Relaxed surfaces of GeSi5C6 (P31m)

Miller indices refer to the conventional cell with roughly a = 5.4 Å, c = 5.1 Å. A slab's termination, or an adsorbate's site, needn't be the most stable one. Unless it was free, the lattice is the bulk crystal's, which may come from another functional.

A (11-20) slab (24 C, 4 Ge and 20 Si atoms), relaxed in r2SCAN+rVV10 with the first 24 atoms held:
48
Lattice="5.0873 0 0 0 9.286 0 0 0 22.8675" pbc="T T F"
Si 0.004 1.548 9.631
C 3.191 1.548 9.631
C 3.101 4.643 9.631
Ge 5.081 4.643 9.631
Si 0.004 7.738 9.631
C 3.191 7.738 9.631
C 0.65 0 10.46
Si 2.542 0 10.508
Si 2.542 3.081 10.532
Si 2.542 6.205 10.532
C 0.65 3.04 10.556
C 0.65 6.246 10.556
C 3.101 0 12.311
Ge 5.081 0 12.311
Si 0.004 3.095 12.311
C 3.191 3.095 12.311
Si 0.004 6.191 12.311
C 3.191 6.191 12.311
C 0.65 4.643 13.141
C 0.65 1.603 13.237
Si 2.542 1.562 13.213
Si 2.542 4.643 13.188
C 0.65 7.683 13.237
Si 2.542 7.724 13.213
C 3.194 0 7.077
Ge 5.003 0 7.103
C 3.271 3.097 7.056
C 3.271 6.189 7.056
Si 4.992 3.104 7.182
Si 4.992 6.182 7.182
C 0.729 4.643 7.712
C 0.721 1.599 7.823
Si 2.605 1.572 7.789
Si 2.609 4.643 7.751
C 0.721 7.687 7.823
Si 2.605 7.714 7.789
C 3.262 1.547 15.033
C 3.18 4.643 15.034
C 3.262 7.739 15.033
Si 0.07 1.544 15.068
Ge 0.056 4.643 15.084
Si 0.07 7.742 15.068
Si 2.451 0 15.621
Si 2.443 3.077 15.652
Si 2.443 6.209 15.652
C 0.729 0 15.757
C 0.729 3.041 15.844
C 0.729 6.245 15.844

A (10-10) slab (18 C, 3 Ge and 15 Si atoms), relaxed in r2SCAN+rVV10:
36
Lattice="5.0873 0 0 0 5.3613 0 0 0 26.3923" pbc="T T F"
C 0.723 4.427 6.959
C 3.265 2.711 7.074
Si 5.001 2.863 7.2
Si 2.444 4.285 7.212
Ge 0.002 0.01 8.496
C 3.123 0.015 8.546
C 0.672 1.834 8.528
Si 2.557 1.799 8.517
C 3.186 2.67 10.106
Si 5.086 2.683 10.102
C 0.647 4.44 10.145
Si 2.539 4.451 10.126
C 0.65 1.751 11.59
Si 2.542 1.775 11.634
Si 0.004 5.356 11.642
C 3.19 5.358 11.651
C 3.098 2.675 13.196
Ge 5.077 2.678 13.196
C 0.647 4.53 13.196
Si 2.539 4.477 13.196
C 3.19 5.358 14.742
C 0.65 1.751 14.803
Si 2.542 1.775 14.758
Si 0.004 5.356 14.75
C 0.647 4.44 16.247
C 3.186 2.67 16.286
Si 5.086 2.683 16.29
Si 2.539 4.451 16.267
C 3.123 0.015 17.847
Ge 0.002 0.01 17.896
C 0.672 1.834 17.864
Si 2.557 1.799 17.875
Si 5.001 2.863 19.192
Si 2.444 4.285 19.18
C 3.265 2.711 19.318
C 0.723 4.427 19.433

A (21-30) slab (36 C, 6 Ge and 30 Si atoms), relaxed in r2SCAN+rVV10 with the first 28 atoms held:
72
Lattice="5.0873 0 0 0 14.1846 0 0 0 24.4503" pbc="T T F"
C 0.65 1.749 10.481
Si 2.542 1.704 10.465
Si 0.004 11.145 10.46
C 3.191 11.145 10.46
Si 0.004 8.105 11.045
C 3.191 8.105 11.045
C 0.65 12.785 11.087
Si 2.542 12.821 11.056
C 3.101 5.066 11.63
Ge 5.081 5.066 11.63
C 0.65 9.782 11.567
Si 2.542 9.791 11.613
Si 0.004 2.026 12.215
C 3.191 2.026 12.215
C 0.65 6.815 12.236
Si 2.542 6.77 12.22
C 0.65 3.667 12.842
Si 2.542 3.703 12.81
Si 0.004 13.171 12.8
C 3.191 13.171 12.8
C 0.65 0.663 13.322
Si 2.542 0.672 13.368
C 3.101 10.132 13.385
Ge 5.081 10.132 13.385
Si 0.004 7.092 13.97
C 3.191 7.092 13.97
Si 2.542 11.836 13.975
C 0.65 11.881 13.991
C 3.291 1.033 7.019
Si 5.021 1.118 7.185
C 0.746 2.646 7.59
C 3.264 12.177 7.632
Si 2.48 2.456 7.714
Si 4.987 12.214 7.753
C 0.715 13.827 7.964
Si 2.597 13.823 8.015
C 3.187 9.143 8.24
Ge 4.996 9.148 8.271
Si 2.598 10.821 8.645
C 0.714 10.856 8.673
C 3.257 6.094 8.81
Si 4.983 6.105 8.949
Si 0.031 3.056 9.241
Si 2.598 7.737 9.24
C 3.224 3.067 9.296
C 0.713 7.711 9.278
C 0.694 4.708 9.795
Si 2.573 4.747 9.824
C 3.093 0.005 9.871
Ge 5.069 0.009 9.884
Si 2.529 8.759 14.549
Si 0.035 4.037 14.59
C 3.231 4.059 14.562
C 0.641 8.728 14.606
C 0.684 5.706 15.083
Ge 0.048 1.027 15.232
C 3.17 1.023 15.182
Si 2.567 5.723 15.154
Si 2.432 2.685 15.477
C 0.712 2.751 15.674
Si 0.061 12.163 15.804
C 3.253 12.165 15.765
Si 2.434 13.785 16.084
C 0.72 13.781 16.283
Si 0.053 9.131 16.402
C 3.246 9.129 16.364
Si 2.444 10.755 16.638
C 3.204 6.112 16.845
Ge 5.027 6.249 16.798
C 0.721 10.778 16.778
Si 2.466 7.685 17.236
C 0.744 7.799 17.477

A (0001) slab (18 C, 3 Ge and 15 Si atoms), relaxed in r2SCAN+rVV10 with the first 12 atoms held:
36
Lattice="5.3613 0 0 -2.6806 4.643 0 0 0 27.2717" pbc="T T F"
Ge 0 0 12.037
Si 2.681 1.548 12.048
Si 0 3.095 12.048
C 3.51 0 12.694
C 0.926 1.603 12.694
C -1.755 3.04 12.694
Si 3.558 0 14.586
Si 0.902 1.562 14.586
Si -1.779 3.081 14.586
C 0 0 15.144
C 2.681 1.548 15.234
C 0 3.095 15.234
Ge 0 0 6.486
Si 2.681 1.548 7.232
Si 0 3.095 7.232
C 3.545 0 7.56
C 0.908 1.573 7.56
C -1.773 3.07 7.56
Si 3.58 0 9.491
Si 0.891 1.543 9.491
Si -1.79 3.1 9.491
C 0 0 10.044
C 2.681 1.548 10.119
C 0 3.095 10.119
Ge 0 0 17.155
Si 2.681 1.548 17.161
Si 0 3.095 17.161
C 3.51 0 17.743
C 0.926 1.604 17.743
C -1.755 3.039 17.743
Si 3.594 0 19.74
Si 0.884 1.531 19.74
Si -1.797 3.112 19.74
C 0 0 20.143
C 2.681 1.548 20.064
C 0 3.095 20.064
